Relaxed structures from a DFT study of Al on Ga's site next to interstitial O in InGaZnO4 (P2/m); Ga and Zn ordered in rows

They can include metastable forms, forms that only their symmetry keeps from distorting, and reference structures, such as a clean host or a free molecule. Many lattices were held, and may come from another functional. Learned potentials proposed many of the starting structures, and made any amorphous part.

A supercell with the defect (1 Al, 23 Ga, 24 In, 97 O and 24 Zn atoms, charge -2), relaxed in r2SCAN:
169
Lattice="-6.6269 -7.6318 8.5523 -6.6422 7.5823 -8.6074 -3.3892 -9.5682 -8.6349" pbc="T T T"
O -9.978 -1.942 -14.948
Ga -8.366 -2.887 -14.723
O -13.335 -5.797 -12.832
O -6.725 -5.684 -12.754
O -8.362 -2.9 -12.781
O -9.986 -0.081 -12.815
O -10 -5.753 -12.69
O -11.647 -2.915 -12.693
O -8.271 2.822 -12.701
In -11.682 -4.838 -11.683
In -8.32 0.903 -11.693
In -8.366 -4.808 -11.631
In -10.02 -1.967 -11.646
In -6.69 -1.953 -11.621
O -11.71 -6.769 -10.702
O -8.369 -6.744 -10.567
O -6.708 -3.867 -10.633
O -8.382 -1.005 -10.649
O -10.025 -3.876 -10.54
Ga -14.994 -6.775 -8.658
Zn -5.063 -6.758 -8.689
Zn -11.67 -6.737 -8.717
Zn -6.705 -3.872 -8.657
Zn -8.366 -1.012 -8.664
Ga -13.356 -9.615 -8.638
Ga -8.379 -6.753 -8.615
Ga -10.017 -3.895 -8.586
Ga -6.724 1.867 -8.591
Ga -5.023 -1.003 -8.518
O -13.378 -7.73 -8.436
O -6.765 -7.727 -8.429
O -8.41 -4.873 -8.444
O -10.077 -2.014 -8.413
O -6.729 3.753 -8.403
O -9.983 -7.664 -8.336
O -11.635 -4.805 -8.312
O -5.013 -4.838 -8.271
O -6.679 -1.944 -8.3
O -8.319 0.929 -8.272
O -13.377 -9.621 -6.494
O -15.024 -6.763 -6.498
O -8.386 -6.757 -6.475
O -10.003 -3.92 -6.451
O -3.372 -3.839 -6.486
O -6.742 -9.585 -6.41
O -9.947 -9.546 -6.373
O -11.588 -6.718 -6.358
O -13.201 -3.823 -6.355
O -11.679 -1.098 -6.426
O -5.136 -1.058 -6.436
O -6.723 1.859 -6.414
O -8.349 4.702 -6.429
O -4.984 -6.694 -6.32
O -6.652 -3.856 -6.329
O -8.307 -0.967 -6.343
O -9.953 1.891 -6.312
O -4.956 4.813 -6.324
Ga -8.337 -10.535 -6.166
Ga -3.361 -7.644 -6.153
Ga -4.977 -4.774 -6.179
Ga -6.705 -1.964 -6.15
Zn -11.654 -10.509 -6.086
Zn -5.045 -10.516 -6.081
Zn -13.315 -7.679 -6.102
Ga -9.972 -7.675 -6.078
Ga -11.622 -4.835 -6.138
Ga -8.322 0.924 -6.145
Zn -4.937 0.918 -6.147
Zn -6.701 -7.665 -6.003
Zn -8.327 -4.859 -5.971
Zn -9.977 -1.976 -6.035
Zn -6.648 3.779 -6.036
O -4.941 -4.764 -4.267
O -9.995 -13.433 -4.176
O -8.363 -10.557 -4.23
O -9.967 -7.687 -4.164
O -11.614 -4.848 -4.214
O -13.056 -2.103 -4.204
O -6.679 -1.938 -4.204
O -8.313 0.9 -4.197
O -11.648 -10.516 -4.106
O -13.286 -7.685 -4.125
O -9.905 -1.979 -4.058
O -3.353 -1.923 -4.15
O -11.615 0.895 -4.126
O -4.981 0.946 -4.111
O -6.691 -7.61 -4.016
O -8.282 -4.857 -3.997
In -11.668 -12.455 -3.131
In -8.356 -12.454 -3.134
In -10.014 -9.596 -3.051
In -6.695 -9.571 -3.104
In -11.635 -6.745 -3.081
In -4.961 -6.684 -3.139
In -13.247 -3.898 -3.058
In -6.605 -3.812 -3.129
In -3.318 -3.811 -3.112
In -11.585 -1.03 -3.058
In -4.964 -0.96 -3.115
In -9.963 1.853 -3.115
In -6.639 1.873 -3.089
In -3.339 1.902 -3.085
In -9.955 -3.888 -3.018
In -8.29 -1 -3.044
In -8.267 -6.681 -2.748
O -11.698 -14.368 -2.112
O -6.712 -11.493 -2.072
O -8.358 -8.756 -2.062
O -3.32 -5.731 -2.086
O -4.972 -2.849 -2.077
O -6.643 -0.04 -2.061
O -8.354 -14.366 -1.995
O -10.008 -11.585 -2.016
O -11.677 -8.626 -1.954
O -13.332 -5.781 -1.982
O -10.108 -5.761 -2.021
O -6.335 -5.573 -2.003
O -11.606 -2.937 -2.016
O -1.66 -2.837 -1.979
O -9.954 -0.031 -1.951
O -3.293 -0.027 -1.985
O -5.035 -8.602 -1.926
O -8.266 -2.902 -1.924
O -8.102 -6.565 -0.519
Ga -10.022 -11.567 -0.06
Zn -6.693 -11.418 -0.088
Zn -8.403 -8.55 -0.078
Ga -6.574 -5.706 -0.074
Zn -3.344 -5.726 -0.113
Zn -11.595 -2.93 -0.053
Zn -4.974 -2.857 -0.107
Zn -6.634 -0.021 -0.074
Ga -3.326 -0.021 -0.067
O -10.129 -9.747 0.02
Ga -5.059 -8.624 0.021
Zn -9.927 -5.898 0.037
Ga -8.312 -2.91 0.009
Ga -1.684 -2.856 -0.039
O -8.372 -12.483 0.149
O -9.964 -15.285 0.244
O -11.799 -6.74 0.163
O -8.348 -1.008 0.181
O -1.726 -0.982 0.235
O -5.003 -6.739 0.25
O -9.893 -3.86 0.308
O -6.659 -3.83 0.251
O -3.275 -3.794 0.294
O -11.58 -0.956 0.268
O -4.916 -0.932 0.322
O -6.695 -9.491 0.413
O -9.563 -7.628 1.23
O -6.85 -5.877 1.998
O -8.322 -2.86 2.159
Zn -9.88 -9.433 2.348
O -4.927 -2.857 2.265
O -9.948 -5.544 2.41
Zn -8.303 -12.379 2.486
Al -6.529 -9.613 2.524
Ga -8.441 -6.815 2.49
Zn -5.06 -6.708 2.492
Zn -6.66 -3.911 2.478
Ga -3.309 -3.809 2.459
Ga -9.945 -3.738 2.479
O -7.993 -8.713 2.769
O -8.321 -6.635 4.4
In -8.236 -8.644 5.243
In -6.64 -5.75 5.519
O -6.68 -7.692 6.467
Zn -6.645 -7.654 8.446
